Relaxed point defects in SrSiO3 (Pm-3m)

Each is one defect in a periodic cell, named by the atoms that it adds and removes. Nearby atoms may have rearranged, and its site needn't be the most stable one. Unless it was free, the lattice is the bulk crystal's, which may come from another functional.

N in place of one O atom (NO47Si16Sr16, charge +1, atomic moments summing to 1.5 μB), loosely relaxed in r2SCAN:
80
Lattice="7.3156 7.3156 0 7.3156 0 -7.3156 0 7.3156 -7.3156" pbc="T T T"
O 5.501 7.326 -12.803
O 9.131 7.325 -12.803
Si 9.236 9.144 -12.803
Si 12.807 12.789 -12.803
O 5.502 9.144 -10.986
O 9.129 9.144 -10.986
Sr 10.979 10.981 -10.965
O 12.802 12.8 -10.974
Sr 10.969 14.622 -10.965
Sr 7.316 7.277 -10.936
Si 12.806 9.144 -9.157
O 3.658 5.486 -9.145
Si 5.479 5.486 -9.145
O 7.316 5.486 -9.145
Si 9.153 5.486 -9.145
O 5.486 7.315 -9.144
O 9.145 7.316 -9.144
Si 5.491 9.144 -9.133
O 7.316 9.144 -9.144
Si 9.141 9.144 -9.133
O 10.974 9.144 -9.145
O 9.146 10.972 -9.144
O 12.802 10.972 -9.145
Si 9.157 12.802 -9.145
Sr 7.316 3.695 -7.353
O 5.502 1.828 -7.304
O 9.13 1.828 -7.303
O 1.831 5.485 -7.315
O 5.486 5.487 -7.315
O 9.146 5.487 -7.315
Sr 3.663 7.307 -7.325
Sr 7.316 7.316 -7.315
Sr 10.969 7.307 -7.324
O 5.488 9.144 -7.314
O 9.144 9.144 -7.314
Sr 7.316 10.972 -7.315
Sr 10.97 10.981 -7.324
Si 5.396 1.828 -5.487
N 7.316 1.828 -5.487
O 5.501 3.646 -5.487
O 9.131 3.647 -5.487
O 0 5.486 -5.487
Si 1.825 5.474 -5.487
O 3.658 5.486 -5.487
Si 5.491 5.498 -5.487
O 7.316 5.487 -5.486
Si 9.141 5.499 -5.487
O 10.974 5.486 -5.487
O 5.488 7.317 -5.487
O 9.144 7.317 -5.487
O 3.672 9.144 -5.487
Si 5.506 9.144 -5.487
O 7.316 9.144 -5.487
Si 9.126 9.144 -5.487
O 10.96 9.144 -5.487
O 5.488 10.97 -5.487
O 9.144 10.971 -5.487
O 1.83 5.485 -3.658
O 5.486 5.487 -3.659
O 9.146 5.487 -3.658
Sr 7.316 7.316 -3.658
O 5.488 9.144 -3.66
O 9.144 9.144 -3.66
Sr 7.316 10.971 -3.659
Sr 3.653 3.665 -3.65
Sr 7.316 3.694 -3.622
Sr 3.662 7.307 -3.649
O 1.83 0 -1.829
O 0.001 1.828 -1.829
Si 1.826 1.828 -1.841
O 3.658 1.828 -1.829
O 1.83 3.656 -1.829
O 5.486 3.657 -1.829
O 3.658 5.486 -1.829
Si 5.475 5.486 -1.829
O 7.316 5.486 -1.829
O 5.486 7.315 -1.829
Sr 3.662 3.665 -0.009
O 5.486 5.485 0
Sr 7.316 7.278 -0.037

N in place of one O atom (NO47Si16Sr16, atomic moments summing to 0.7 μB), relaxed in r2SCAN:
80
Lattice="7.3156 7.3156 0 7.3156 0 -7.3156 0 7.3156 -7.3156" pbc="T T T"
O 5.506 7.32 -12.806
O 9.134 7.317 -12.806
N 7.322 9.143 -12.802
Si 9.163 9.143 -12.803
O 10.98 12.801 -12.803
Si 12.814 12.798 -12.803
O 5.494 5.49 -10.978
Sr 3.664 7.312 -10.971
Sr 7.32 7.321 -10.953
Sr 10.98 10.974 -10.971
O 9.149 12.797 -10.976
O 9.18 9.145 -10.943
Sr 7.32 10.974 -10.945
O 5.492 3.663 -9.153
O 9.152 14.622 -9.153
O 3.665 5.485 -9.145
Si 5.492 5.485 -9.145
O 7.321 5.485 -9.145
Si 9.15 5.485 -9.145
O 5.492 7.308 -9.136
O 9.15 7.308 -9.137
O 3.664 9.143 -9.146
Si 5.483 9.143 -9.148
O 7.32 9.145 -9.138
Si 9.159 9.143 -9.148
O 10.98 9.143 -9.144
Si 12.799 9.143 -9.142
O 5.49 10.98 -9.136
O 9.152 10.98 -9.137
O 7.321 12.801 -9.145
Si 9.158 12.801 -9.145
Sr 7.321 3.65 -7.337
Sr 3.663 3.658 -7.319
O 1.834 5.489 -7.314
O 5.495 5.481 -7.312
O 9.147 5.48 -7.312
Sr 3.665 7.312 -7.319
Sr 7.321 7.317 -7.315
Sr 10.977 7.312 -7.319
O 1.864 9.142 -7.346
O 5.488 9.143 -7.313
O 9.153 9.143 -7.315
O 12.776 9.141 -7.344
Sr 3.662 10.973 -7.318
Sr 7.321 10.969 -7.316
O 5.492 12.804 -7.313
O 3.664 1.828 -5.487
Si 5.481 1.827 -5.487
O 1.835 3.657 -5.487
O 5.506 3.651 -5.483
O 9.134 3.653 -5.483
Si 1.828 5.483 -5.487
O 3.664 5.485 -5.487
Si 5.499 5.488 -5.487
O 7.32 5.488 -5.485
Si 9.144 5.488 -5.487
O 5.49 7.316 -5.487
O 9.151 7.314 -5.487
O 3.655 9.143 -5.487
Si 5.497 9.143 -5.487
O 7.323 9.143 -5.487
Si 9.149 9.143 -5.487
O 5.49 10.97 -5.487
O 7.32 12.798 -5.49
O 1.837 1.827 -3.659
Sr 0.005 3.654 -3.659
Sr 3.661 3.659 -3.655
O 1.832 5.49 -3.662
O 5.492 5.482 -3.661
Sr 3.663 7.312 -3.656
Sr 7.321 7.316 -3.658
O 5.488 9.143 -3.661
O 5.46 1.83 -3.63
Si 1.844 1.828 -1.827
O 1.834 3.663 -1.837
O 3.662 5.485 -1.829
Si 5.484 5.485 -1.829
O 5.49 7.306 -1.838
O 7.32 9.141 -1.836
Sr 7.32 7.311 -0.029

N in place of one O atom (NO104Si35Sr35, charge -1), relaxed in r2SCAN:
175
Lattice="0 -7.3156 -10.9733 7.3156 -10.9733 0 -10.9733 0 7.3156" pbc="T T T"
O 3.658 -16.458 -9.147
Si 5.579 -16.459 -9.146
O 5.449 -14.591 -9.144
Si 1.832 -12.796 -9.145
O 3.647 -12.781 -9.145
O 1.822 -10.969 -9.146
O -0.003 -9.149 -9.146
Si 1.83 -9.139 -9.145
O -1.868 -7.352 -9.146
O 1.835 -16.458 -7.317
O 5.447 -16.46 -7.278
Sr 0.004 -14.629 -7.316
Sr 3.662 -14.635 -7.321
O 1.827 -12.798 -7.315
Sr -0.001 -10.969 -7.316
Sr 3.658 -10.973 -7.312
O -1.832 -9.151 -7.312
O 1.829 -9.152 -7.308
Sr -3.654 -7.31 -7.322
Sr -0.001 -7.302 -7.331
Si -1.824 -16.459 -5.479
O 0.013 -16.46 -5.504
Si 1.829 -16.46 -5.487
O -1.825 -14.624 -5.494
O 1.828 -14.627 -5.486
O 5.484 -14.626 -5.478
O -3.655 -12.798 -5.49
Si -1.829 -12.803 -5.483
O 0.002 -12.799 -5.488
Si 1.828 -12.802 -5.486
O 3.655 -12.8 -5.485
Si 5.487 -12.805 -5.486
O -5.486 -10.973 -5.49
O -1.829 -10.973 -5.487
O 1.829 -10.974 -5.484
Si -5.486 -9.144 -5.488
O -3.659 -9.147 -5.486
Si -1.829 -9.143 -5.49
O -0.003 -9.149 -5.483
Si 1.825 -9.142 -5.488
O 3.659 -9.145 -5.483
O -5.486 -7.32 -5.487
O -1.832 -7.323 -5.479
O 1.829 -7.323 -5.48
O -3.671 -5.486 -5.469
Si -1.834 -5.487 -5.494
O -0.002 -5.488 -5.481
O -1.789 -16.46 -3.695
Sr -0.004 -14.637 -3.651
Sr 3.653 -14.631 -3.656
O -5.487 -12.795 -3.665
O -1.826 -12.795 -3.662
O 1.829 -12.801 -3.657
O 5.483 -12.802 -3.657
Sr -7.315 -10.974 -3.661
Sr -3.656 -10.977 -3.657
Sr -0.001 -10.974 -3.658
Sr 3.657 -10.974 -3.657
O -9.144 -9.152 -3.667
O -5.485 -9.148 -3.658
O -1.831 -9.148 -3.655
O 1.823 -9.146 -3.66
Sr -7.32 -7.312 -3.652
Sr -3.662 -7.318 -3.657
Sr -0.002 -7.315 -3.661
O -5.493 -5.488 -3.656
O -1.832 -5.489 -3.658
O 1.828 -5.487 -3.659
Sr -0.001 -3.659 -3.662
Sr -3.657 -18.274 -3.645
Sr -3.656 -14.645 -3.643
N -3.657 -16.46 -1.829
O -1.789 -14.594 -1.827
O 1.828 -14.629 -1.828
Si -5.487 -12.808 -1.828
O -3.655 -12.798 -1.827
Si -1.825 -12.809 -1.827
O 0.011 -12.785 -1.827
Si 1.827 -12.799 -1.827
O 3.654 -12.802 -1.83
Si 5.487 -12.798 -1.829
O -5.48 -10.978 -1.827
O -1.827 -10.973 -1.825
O 1.832 -10.969 -1.829
O 5.485 -10.977 -1.836
O -7.305 -9.165 -1.828
Si -5.49 -9.151 -1.828
O -3.658 -9.147 -1.826
Si -1.829 -9.148 -1.829
O 0 -9.144 -1.829
Si 1.832 -9.144 -1.832
O 3.648 -9.141 -1.847
O -9.106 -7.356 -1.829
O -5.487 -7.323 -1.827
O -1.83 -7.317 -1.829
O 1.826 -7.313 -1.832
Si -9.236 -5.486 -1.828
O -7.317 -5.489 -1.826
Si -5.507 -5.488 -1.829
O -3.663 -5.49 -1.829
Si -1.832 -5.486 -1.833
O -0.002 -5.486 -1.831
Si 1.83 -5.486 -1.832
O -1.832 -3.66 -1.833
O -0.001 -1.834 -1.836
Sr -3.658 -14.645 -0.013
O -5.487 -12.795 0.009
O -1.826 -12.795 0.009
O 1.829 -12.802 0
Sr -3.656 -10.977 0.003
Sr 0.004 -10.972 0.004
Sr 3.662 -10.966 0.005
O -5.484 -9.148 0.004
O -1.827 -9.144 0.002
O 1.828 -9.142 -0.003
O 5.45 -9.143 -0.039
Sr -7.32 -7.312 -0.005
Sr -3.661 -7.316 0
Sr 0.003 -7.314 0
Sr 3.662 -7.319 0.005
O -9.107 -5.488 0.039
O -5.486 -5.489 0.003
O -1.831 -5.487 -0.002
O 1.827 -5.483 -0.004
Sr -7.32 -3.664 -0.005
Sr -3.662 -3.658 -0.004
Sr -0.001 -3.654 -0.003
O -1.831 -1.836 -0.009
O -3.657 -12.797 1.836
Si -1.829 -12.806 1.829
O 0.004 -12.802 1.83
O -5.487 -10.972 1.835
O -1.825 -10.971 1.833
O 1.83 -10.976 1.828
Si -5.488 -9.145 1.832
O -3.655 -9.145 1.831
Si -1.825 -9.145 1.833
O 0.005 -9.141 1.83
Si 1.849 -9.143 1.829
O -5.483 -7.318 1.832
O -1.828 -7.314 1.829
O 1.829 -7.308 1.828
Si -9.143 -5.488 1.823
O -7.305 -5.49 1.847
Si -5.49 -5.487 1.832
O -3.658 -5.487 1.829
Si -1.829 -5.483 1.829
O 0 -5.484 1.826
O -9.143 -3.653 1.836
O -5.489 -3.661 1.829
O -1.83 -3.658 1.826
Si -5.485 -1.832 1.827
O -3.669 -1.846 1.827
Si -1.832 -1.821 1.827
Sr -3.657 -10.972 3.662
Sr 0.005 -10.973 3.657
O -5.485 -9.144 3.659
O -1.826 -9.142 3.658
Sr -7.315 -7.315 3.658
Sr -3.656 -7.316 3.661
O -5.48 -5.485 3.66
O -1.827 -5.483 3.655
Sr -7.315 -3.657 3.657
Sr -3.657 -3.657 3.658
O -9.141 -1.828 3.657
O -5.486 -1.83 3.658
O -1.826 -10.978 5.479
Si -5.488 -9.143 5.493
O -3.656 -9.143 5.481
O -5.486 -7.308 5.48
O -7.317 -5.486 5.483
Si -5.483 -5.489 5.488
O -9.145 -3.659 5.481
Si -9.145 -1.826 5.487
O -7.313 -1.831 5.486

Ag in place of one Sr atom (AgO48Si16Sr15, charge -1), loosely relaxed in r2SCAN:
80
Lattice="7.3156 7.3156 0 7.3156 0 -7.3156 0 7.3156 -7.3156" pbc="T T T"
Si 9.12 9.122 -12.828
Si 12.829 12.819 -12.83
Sr 7.313 7.311 -10.997
O 5.49 9.139 -10.978
O 9.143 9.136 -10.978
Sr 10.974 10.967 -10.977
O 12.806 12.8 -10.981
Si 5.484 5.481 -9.153
Si 9.147 5.478 -9.154
Si 5.49 9.144 -9.155
O 7.323 9.137 -9.151
Si 9.153 9.142 -9.152
O 12.809 10.971 -9.152
O 10.978 12.801 -9.151
O 9.162 14.626 -9.165
O 7.316 5.487 -9.148
O 5.492 7.313 -9.149
O 9.143 7.309 -9.148
O 3.662 9.138 -9.147
O 10.975 9.137 -9.148
Si 12.83 9.12 -9.13
O 5.491 10.97 -9.15
O 9.142 10.97 -9.147
Si 9.123 12.819 -9.129
Sr 7.312 3.642 -7.319
O 5.492 5.486 -7.322
O 9.144 5.488 -7.324
Sr 3.648 7.308 -7.322
Sr 7.312 7.314 -7.32
Sr 10.994 7.314 -7.322
O 5.488 9.139 -7.325
O 9.144 9.137 -7.32
O 12.791 9.155 -7.324
Sr 7.314 10.978 -7.321
Sr 10.98 10.969 -7.323
O 5.475 12.783 -7.321
O 9.159 12.784 -7.324
Si 5.506 1.801 -5.518
O 7.312 1.839 -5.478
O 5.49 3.652 -5.493
O 9.146 3.655 -5.498
Si 1.811 5.508 -5.515
O 3.662 5.487 -5.495
Si 5.488 5.478 -5.492
O 7.321 5.486 -5.496
Si 9.15 5.483 -5.491
O 10.975 5.485 -5.495
O 1.845 7.315 -5.478
O 5.49 7.31 -5.495
O 9.144 7.314 -5.497
O 12.789 7.311 -5.478
O 3.659 9.139 -5.497
Si 5.483 9.141 -5.492
O 7.314 9.138 -5.494
Si 9.145 9.146 -5.489
O 10.97 9.138 -5.495
O 5.489 10.966 -5.495
O 9.142 10.973 -5.498
O 7.32 12.784 -5.481
Sr 3.656 3.653 -3.665
Sr 7.319 3.654 -3.668
O 1.828 5.488 -3.663
O 5.491 5.485 -3.668
O 9.146 5.485 -3.667
Sr 3.662 7.314 -3.663
Sr 10.977 7.312 -3.665
O 5.493 9.138 -3.665
O 9.143 9.138 -3.665
Sr 7.319 10.97 -3.665
Sr 7.318 7.311 -3.649
Si 1.812 1.801 -1.811
O 1.827 3.655 -1.83
O 3.659 5.487 -1.834
Si 5.508 5.506 -1.813
O 7.316 5.468 -1.849
O 5.476 7.313 -1.85
O 7.322 9.156 -1.848
O 1.845 1.841 -0.004
Sr 3.661 3.657 -0.008
Ag 7.316 7.313 -0.005

Ag in place of one Sr atom (AgO48Si16Sr15, charge +1, atomic moments summing to 1.9 μB), loosely relaxed in r2SCAN:
80
Lattice="7.3156 7.3156 0 7.3156 0 -7.3156 0 7.3156 -7.3156" pbc="T T T"
O 5.542 7.312 -12.855
Si 9.123 9.15 -12.831
Si 12.826 12.789 -12.828
Sr 7.314 7.315 -10.988
O 5.488 9.124 -10.987
O 9.146 9.12 -10.989
Sr 7.32 10.968 -10.981
Sr 10.967 10.967 -10.978
O 12.803 12.812 -10.988
O 7.319 1.86 -9.159
Si 5.486 5.492 -9.151
O 7.317 5.488 -9.155
O 5.486 7.312 -9.153
O 9.149 7.311 -9.155
Si 5.488 9.132 -9.152
O 7.319 9.134 -9.152
Si 9.149 9.131 -9.152
O 5.483 10.955 -9.157
O 9.152 10.954 -9.156
O 12.798 10.986 -9.158
O 7.318 12.767 -9.156
O 3.648 5.498 -9.147
Si 9.147 5.49 -9.15
O 3.649 9.126 -9.147
O 10.991 9.12 -9.147
Si 12.829 9.155 -9.13
Si 9.124 12.794 -9.133
O 5.495 1.852 -7.321
O 9.141 1.851 -7.325
Sr 7.32 3.666 -7.32
O 5.485 5.489 -7.322
O 9.149 5.49 -7.322
Sr 3.645 7.312 -7.323
Sr 7.319 7.311 -7.323
Sr 10.987 7.311 -7.319
O 5.485 9.135 -7.323
O 9.149 9.133 -7.324
Sr 7.318 10.957 -7.322
Sr 10.973 10.968 -7.323
O 5.494 12.77 -7.32
O 9.139 12.774 -7.322
Si 5.511 1.835 -5.511
O 7.318 1.856 -5.488
O 5.482 3.671 -5.486
O 9.152 3.67 -5.488
Si 1.807 5.474 -5.515
O 3.646 5.502 -5.496
Si 5.487 5.493 -5.494
O 7.317 5.49 -5.492
Si 9.148 5.492 -5.493
O 10.988 5.499 -5.496
O 1.77 7.312 -5.543
O 5.487 7.313 -5.491
O 9.149 7.313 -5.492
O 3.647 9.123 -5.497
Si 5.487 9.133 -5.494
O 7.318 9.135 -5.49
Si 9.149 9.133 -5.495
O 10.989 9.125 -5.496
O 5.48 10.954 -5.485
O 9.153 10.955 -5.487
O 7.316 12.764 -5.485
Sr 3.662 3.652 -3.664
O 1.83 5.5 -3.674
O 5.488 5.503 -3.655
O 9.147 5.498 -3.658
Sr 3.658 7.315 -3.666
Sr 7.324 7.309 -3.655
Sr 10.972 7.311 -3.665
O 5.49 9.123 -3.654
O 9.147 9.129 -3.658
Sr 7.318 10.969 -3.665
Si 1.81 1.831 -1.817
O 1.839 3.67 -1.843
O 3.674 5.503 -1.834
Si 5.513 5.47 -1.814
O 5.551 7.312 -1.78
O 9.096 7.312 -1.793
Sr 3.657 3.655 -0.006
Ag 7.31 7.312 -0.005

In in place of one Si atom (InO48Si15Sr16, charge -1), relaxed in r2SCAN:
80
Lattice="7.3156 7.3156 0 7.3156 0 -7.3156 0 7.3156 -7.3156" pbc="T T T"
In 9.144 9.142 -12.802
Si 12.802 12.8 -12.803
Sr 7.304 3.667 -10.963
O 5.486 5.484 -10.963
Sr 3.668 7.301 -10.962
Sr 7.308 7.306 -10.967
Sr 10.979 10.979 -10.966
O 9.144 9.139 -10.764
O 5.486 3.667 -9.146
O 3.669 5.485 -9.145
Si 5.486 5.485 -9.145
O 7.304 5.485 -9.145
Si 9.144 5.484 -9.145
O 5.486 7.302 -9.146
O 9.144 7.291 -9.116
Si 5.486 9.142 -9.145
O 7.293 9.142 -9.117
Si 9.144 9.142 -9.09
O 10.995 9.142 -9.117
Si 12.802 9.142 -9.145
O 9.143 10.993 -9.118
Si 9.144 12.8 -9.145
Sr 3.669 3.668 -7.328
Sr 7.307 3.663 -7.323
O 5.486 5.484 -7.328
O 9.144 5.514 -7.339
Sr 3.666 7.306 -7.323
Sr 7.302 7.302 -7.327
Sr 10.985 7.302 -7.328
O 5.514 9.143 -7.339
O 9.144 9.142 -7.304
O 12.774 9.142 -7.339
Sr 7.303 10.983 -7.328
O 9.144 12.773 -7.339
Si 5.432 1.827 -5.487
O 7.106 1.827 -5.488
O 5.458 3.678 -5.487
O 9.144 3.865 -5.491
Si 1.828 5.43 -5.487
O 3.68 5.456 -5.487
Si 5.486 5.485 -5.488
O 7.293 5.512 -5.487
Si 9.144 5.54 -5.488
O 10.995 5.512 -5.488
O 1.828 7.104 -5.485
O 5.514 7.291 -5.487
O 9.144 7.325 -5.487
O 12.774 7.291 -5.487
O 3.867 9.143 -5.487
Si 5.541 9.142 -5.487
O 7.327 9.143 -5.487
Si 9.144 9.142 -5.487
O 10.961 9.142 -5.487
O 5.513 10.994 -5.487
O 9.144 10.959 -5.488
O 7.293 12.772 -5.487
Sr 7.309 3.662 -3.651
Sr 3.664 7.306 -3.651
O 9.144 9.142 -3.67
O 5.458 1.827 -3.636
Sr 3.668 3.667 -3.646
O 1.828 5.456 -3.636
O 5.486 5.484 -3.647
O 9.144 5.511 -3.636
Sr 7.304 7.302 -3.647
O 5.514 9.142 -3.636
Si 1.828 1.827 -1.885
O 3.68 1.827 -1.858
O 1.828 3.678 -1.858
O 9.144 7.291 -1.856
O 7.293 9.142 -1.857
O 5.487 3.667 -1.83
O 3.669 5.485 -1.83
Si 5.486 5.485 -1.829
O 7.304 5.484 -1.83
O 5.486 7.302 -1.83
O 1.828 1.829 -0.21
Sr 3.665 3.663 -0.009
O 5.486 5.484 -0.012
Sr 7.307 7.305 -0.007

In in place of one Si atom (InO48Si15Sr16, charge +1, atomic moments summing to 1.8 μB), relaxed in r2SCAN:
80
Lattice="7.3156 7.3156 0 7.3156 0 -7.3156 0 7.3156 -7.3156" pbc="T T T"
In 9.144 9.143 -12.802
Si 12.802 12.8 -12.803
Sr 7.306 3.667 -10.958
O 5.486 5.484 -10.966
Sr 3.667 7.298 -10.958
Sr 7.309 7.302 -10.962
Sr 10.977 10.98 -10.961
O 9.144 9.141 -10.762
O 5.486 3.665 -9.146
O 3.669 5.484 -9.146
Si 5.486 5.485 -9.145
O 7.305 5.484 -9.146
Si 9.144 5.485 -9.145
O 5.486 7.304 -9.146
O 9.144 7.292 -9.117
Si 5.486 9.143 -9.145
O 7.292 9.143 -9.117
Si 9.144 9.141 -9.086
O 10.996 9.143 -9.117
Si 12.802 9.142 -9.145
O 9.144 10.994 -9.118
Si 9.144 12.8 -9.145
Sr 3.669 3.673 -7.331
Sr 7.307 3.669 -7.328
O 5.486 5.484 -7.325
O 9.144 5.515 -7.337
Sr 3.665 7.302 -7.331
Sr 7.303 7.3 -7.333
Sr 10.985 7.3 -7.333
O 5.516 9.144 -7.338
O 9.144 9.144 -7.306
O 12.771 9.143 -7.338
Sr 7.303 10.989 -7.331
O 9.144 12.771 -7.338
Si 5.42 1.826 -5.487
O 7.096 1.826 -5.487
O 5.457 3.679 -5.486
O 9.144 3.872 -5.488
Si 1.828 5.421 -5.485
O 3.681 5.456 -5.486
Si 5.486 5.484 -5.488
O 7.291 5.513 -5.487
Si 9.144 5.548 -5.49
O 10.996 5.513 -5.487
O 1.828 7.097 -5.487
O 5.516 7.29 -5.486
O 9.144 7.325 -5.488
O 12.772 7.29 -5.486
O 3.876 9.142 -5.488
Si 5.552 9.142 -5.487
O 7.326 9.142 -5.488
Si 9.144 9.142 -5.487
O 10.961 9.142 -5.488
O 5.516 10.994 -5.486
O 9.144 10.96 -5.488
O 7.291 12.771 -5.486
O 5.486 5.484 -3.65
O 9.144 9.141 -3.669
O 5.456 1.826 -3.637
Sr 3.666 3.667 -3.642
Sr 7.311 3.664 -3.646
O 1.828 5.454 -3.638
O 9.144 5.514 -3.636
Sr 3.663 7.301 -3.646
Sr 7.306 7.298 -3.643
O 5.516 9.142 -3.637
Si 1.828 1.828 -1.889
O 3.68 1.827 -1.856
O 1.828 3.677 -1.856
O 9.144 7.29 -1.855
O 7.292 9.142 -1.856
O 5.486 3.665 -1.831
O 3.668 5.484 -1.831
Si 5.486 5.485 -1.829
O 7.304 5.484 -1.831
O 5.486 7.304 -1.831
O 1.828 1.828 -0.212
Sr 3.665 3.67 -0.012
O 5.486 5.484 -0.009
Sr 7.307 7.303 -0.014

In in place of one Si atom (InO48Si15Sr16, atomic moments summing to 0.9 μB), relaxed in r2SCAN:
80
Lattice="7.3156 7.3156 0 7.3156 0 -7.3156 0 7.3156 -7.3156" pbc="T T T"
In 9.144 9.142 -12.804
Si 12.802 12.8 -12.803
Sr 7.305 3.669 -10.957
O 5.486 5.485 -10.965
Sr 3.667 7.3 -10.957
Sr 7.309 7.305 -10.961
Sr 10.979 10.981 -10.961
O 9.144 9.14 -10.765
O 5.486 3.666 -9.144
O 3.669 5.484 -9.145
Si 5.488 5.484 -9.145
O 7.304 5.484 -9.145
Si 9.144 5.485 -9.145
O 5.486 7.303 -9.144
O 9.144 7.292 -9.118
Si 5.486 9.142 -9.145
O 7.292 9.143 -9.118
Si 9.144 9.142 -9.089
O 10.996 9.143 -9.118
Si 12.802 9.142 -9.145
O 9.144 10.993 -9.119
Si 9.144 12.801 -9.145
Sr 3.666 3.668 -7.332
Sr 7.31 3.664 -7.328
O 5.486 5.485 -7.325
O 9.144 5.513 -7.336
Sr 3.66 7.304 -7.33
Sr 7.308 7.301 -7.334
Sr 10.98 7.301 -7.333
O 5.516 9.142 -7.338
O 9.144 9.143 -7.305
O 12.772 9.141 -7.338
Sr 7.307 10.984 -7.334
O 9.144 12.772 -7.337
Si 5.425 1.827 -5.487
O 7.1 1.826 -5.487
O 5.457 3.679 -5.488
O 9.144 3.868 -5.49
Si 1.828 5.426 -5.487
O 3.681 5.457 -5.488
Si 5.486 5.484 -5.487
O 7.292 5.512 -5.487
Si 9.144 5.543 -5.487
O 10.996 5.512 -5.487
O 1.828 7.101 -5.484
O 5.516 7.29 -5.488
O 9.144 7.324 -5.486
O 12.772 7.29 -5.488
O 3.872 9.142 -5.488
Si 5.547 9.142 -5.487
O 7.326 9.142 -5.487
Si 9.144 9.142 -5.487
O 10.962 9.142 -5.487
O 5.516 10.994 -5.488
O 9.144 10.96 -5.487
O 7.292 12.772 -5.488
O 9.144 9.142 -3.67
O 5.456 1.827 -3.637
Sr 3.668 3.668 -3.642
Sr 7.308 3.666 -3.645
O 1.829 5.455 -3.638
O 5.485 5.485 -3.649
O 9.144 5.512 -3.637
Sr 3.663 7.305 -3.647
Sr 7.306 7.299 -3.641
O 5.516 9.142 -3.637
Si 1.828 1.827 -1.885
O 3.68 1.827 -1.857
O 1.829 3.677 -1.858
O 9.144 7.292 -1.857
O 7.292 9.142 -1.857
O 5.485 3.666 -1.828
O 3.668 5.484 -1.829
Si 5.485 5.484 -1.83
O 7.303 5.484 -1.829
O 5.485 7.303 -1.829
O 1.828 1.83 -0.21
Sr 3.662 3.663 -0.011
O 5.486 5.485 -0.009
Sr 7.312 7.304 -0.014

Rh in place of one Si atom (O48RhSi15Sr16, charge -1), loosely relaxed in r2SCAN:
80
Lattice="7.3156 7.3156 0 7.3156 0 -7.3156 0 7.3156 -7.3156" pbc="T T T"
Sr 7.323 7.321 -14.622
Sr 10.961 10.959 -14.622
Rh 9.144 9.141 -12.804
Si 12.802 12.801 -12.803
Sr 7.305 3.669 -10.961
O 5.487 5.484 -10.967
Sr 3.67 7.3 -10.96
Sr 7.326 7.325 -10.986
Sr 10.962 7.324 -10.986
Sr 7.327 10.961 -10.984
Sr 10.96 10.963 -10.982
O 9.144 9.151 -10.808
O 5.488 3.662 -9.146
O 3.666 5.485 -9.145
Si 5.487 5.484 -9.145
O 7.31 5.484 -9.146
Si 9.144 5.485 -9.145
O 5.487 7.306 -9.146
O 9.144 7.299 -9.123
Si 5.486 9.142 -9.144
O 7.299 9.143 -9.121
Si 9.144 9.142 -9.109
O 10.989 9.142 -9.122
Si 12.802 9.142 -9.144
O 9.143 10.988 -9.119
Si 9.144 12.8 -9.145
Sr 7.326 3.645 -7.304
Sr 3.67 3.669 -7.33
O 5.487 5.483 -7.323
O 9.144 5.507 -7.331
Sr 3.651 7.324 -7.307
Sr 7.3 7.299 -7.329
Sr 10.986 7.299 -7.329
O 5.51 9.144 -7.332
O 9.144 9.142 -7.309
O 12.778 9.143 -7.332
Sr 7.302 10.986 -7.329
O 9.144 12.776 -7.333
Si 5.45 1.827 -5.487
O 7.148 1.827 -5.488
O 5.462 3.672 -5.487
O 9.144 3.822 -5.479
Si 1.828 5.446 -5.486
O 3.673 5.46 -5.488
Si 5.486 5.486 -5.488
O 7.299 5.508 -5.487
Si 9.144 5.522 -5.487
O 10.989 5.507 -5.487
O 1.829 7.146 -5.497
O 5.51 7.298 -5.486
O 9.144 7.321 -5.488
O 12.778 7.298 -5.487
O 3.824 9.143 -5.486
Si 5.523 9.142 -5.487
O 7.323 9.143 -5.488
Si 9.144 9.142 -5.488
O 10.965 9.142 -5.488
O 5.509 10.988 -5.486
O 9.144 10.963 -5.488
O 7.299 12.776 -5.487
O 5.485 5.484 -3.652
O 9.144 9.142 -3.667
O 5.463 1.827 -3.642
Sr 3.668 3.669 -3.645
O 1.828 5.463 -3.643
O 9.144 5.51 -3.641
Sr 7.302 7.3 -3.646
O 5.51 9.143 -3.642
Si 1.828 1.827 -1.868
O 3.673 1.826 -1.854
O 1.828 3.67 -1.851
O 9.144 7.296 -1.854
O 7.299 9.142 -1.853
O 5.486 3.662 -1.83
O 3.662 5.484 -1.829
Si 5.485 5.484 -1.829
O 7.306 5.484 -1.83
O 5.485 7.306 -1.831
O 1.828 1.816 -0.169
O 5.484 5.483 -0.008
